Relaxed crystal structures

Cm2O2(CN2) (P-3m1), relaxed in r2SCAN:
{"group": "P-3m1", "cell": {"a": 3.859, "c": 8.29}, "sites": [["Cm", "2d", "1/3", "2/3", 0.3192], ["C", "1a", 0, 0, 0], ["O", "2d", "1/3", "2/3", 0.6021], ["N", "2c", 0, 0, 0.1482]]}

CmB2C2 (P4/mbm), relaxed in r2SCAN:
{"group": "P4/mbm", "cell": {"a": 5.358, "c": 3.742}, "sites": [["Cm", "2a", 0, 0, 0], ["B", "4h", 0.3629, 0.8629, 0.5], ["C", "4h", 0.1616, 0.6616, 0.5]]}

CmB3C3 (Pm-3n), relaxed in r2SCAN:
{"group": "Pm-3n", "cell": {"a": 4.857}, "sites": [["Cm", "2a", 0, 0, 0], ["B", "6c", 0.25, 0, 0.5], ["C", "6d", 0.25, 0.5, 0]]}

CmTa4C5 (C2/m), relaxed in r2SCAN:
{"group": "C2/m", "cell": {"a": 10.731, "b": 3.207, "c": 8.001, "beta": 119.49}, "sites": [["Cm", "2a", 0, 0, 0], ["Ta", "4i", 0.1947, 0, 0.7852], ["Ta", "4i", 0.3992, 0, 0.5974], ["C", "2c", 0, 0, 0.5], ["C", "4i", 0.2062, 0, 0.3152], ["C", "4i", 0.3899, 0, 0.113]]}

CmHf2Ta2C5 (C2/m), relaxed in r2SCAN:
{"group": "C2/m", "cell": {"a": 10.979, "b": 3.262, "c": 8.065, "beta": 119.68}, "sites": [["Cm", "2a", 0, 0, 0], ["Ta", "4i", 0.1965, 0, 0.7934], ["Hf", "4i", 0.4004, 0, 0.5995], ["C", "2c", 0, 0, 0.5], ["C", "4i", 0.2093, 0, 0.3066], ["C", "4i", 0.3872, 0, 0.1058]]}

CmTa4C5 (R-3m), relaxed in r2SCAN:
{"group": "R-3m", "cell": {"a": 3.206, "c": 40.368}, "sites": [["Cm", "3a", 0, 0, 0], ["Ta", "6c", 0, 0, 0.4045], ["Ta", "6c", 0, 0, 0.1981], ["C", "6c", 0, 0, 0.2917], ["C", "6c", 0, 0, 0.1037], ["C", "3b", 0, 0, 0.5]]}

CmHfTa3C5 (R3m), relaxed in r2SCAN:
{"group": "R3m", "cell": {"a": 3.231, "c": 40.636}, "sites": [["Cm", "3a", 0, 0, 0], ["Ta", "3a", 0, 0, 0.2004], ["Ta", "3a", 0, 0, 0.4038], ["Ta", "3a", 0, 0, 0.5963], ["Hf", "3a", 0, 0, 0.8021], ["C", "3a", 0, 0, 0.1025], ["C", "3a", 0, 0, 0.2925], ["C", "3a", 0, 0, 0.5026], ["C", "3a", 0, 0, 0.7079], ["C", "3a", 0, 0, 0.8978]]}

CmHfTa3C5 (R3m), relaxed in HSE06:
{"group": "R3m", "cell": {"a": 3.227, "c": 40.614}, "sites": [["Cm", "3a", 0, 0, 0], ["Ta", "3a", 0, 0, 0.1998], ["Ta", "3a", 0, 0, 0.4036], ["Ta", "3a", 0, 0, 0.5961], ["Hf", "3a", 0, 0, 0.8019], ["C", "3a", 0, 0, 0.1022], ["C", "3a", 0, 0, 0.2917], ["C", "3a", 0, 0, 0.5024], ["C", "3a", 0, 0, 0.7078], ["C", "3a", 0, 0, 0.8975]]}

CmTiTa3C5 (R3m), relaxed in r2SCAN:
{"group": "R3m", "cell": {"a": 3.192, "c": 40.105}, "sites": [["Cm", "3a", 0, 0, 0], ["Ta", "3a", 0, 0, 0.1968], ["Ta", "3a", 0, 0, 0.4053], ["Ta", "3a", 0, 0, 0.5948], ["Ti", "3a", 0, 0, 0.801], ["C", "3a", 0, 0, 0.1039], ["C", "3a", 0, 0, 0.2913], ["C", "3a", 0, 0, 0.4991], ["C", "3a", 0, 0, 0.7083], ["C", "3a", 0, 0, 0.8953]]}

CmW4C4 (I4/m), relaxed in r2SCAN:
{"group": "I4/m", "cell": {"a": 8.394, "c": 3.243}, "sites": [["Cm", "2a", 0, 0, 0], ["W", "8h", 0.1777, 0.3724, 0], ["C", "8h", 0.4001, 0.2706, 0]]}

CmHfTa3C5 (P21/m), relaxed in r2SCAN:
{"group": "P2_1/m", "cell": {"a": 5.6, "b": 3.231, "c": 13.652, "beta": 97.78}, "sites": [["Cm", "2e", 0.2494, 0.25, -0.0003], ["C", "2e", 0.9583, 0.25, 0.1232], ["Ta", "2e", 0.6526, 0.25, 0.2107], ["C", "2e", 0.3569, 0.25, 0.3079], ["Hf", "2e", 0.0519, 0.25, 0.4033], ["C", "2e", 0.7396, 0.25, 0.4986], ["Ta", "2e", 0.4493, 0.25, 0.5983], ["C", "2e", 0.1525, 0.25, 0.693], ["Ta", "2e", 0.8459, 0.25, 0.7882], ["C", "2e", 0.5427, 0.25, 0.8769]]}

CmHfTa3C5 (P63mc), relaxed in r2SCAN:
{"group": "P6_3mc", "cell": {"a": 3.227, "c": 27.107}, "sites": [["Cm", "2b", "1/3", "2/3", 0], ["C", "2b", "1/3", "2/3", 0.5622], ["Ta", "2a", 0, 0, 0.1058], ["C", "2b", "1/3", "2/3", 0.154], ["Hf", "2b", "1/3", "2/3", 0.7031], ["C", "2a", 0, 0, 0.254], ["Ta", "2b", "1/3", "2/3", 0.3009], ["C", "2b", "1/3", "2/3", 0.8468], ["Ta", "2a", 0, 0, 0.3946], ["C", "2b", "1/3", "2/3", 0.4387]]}
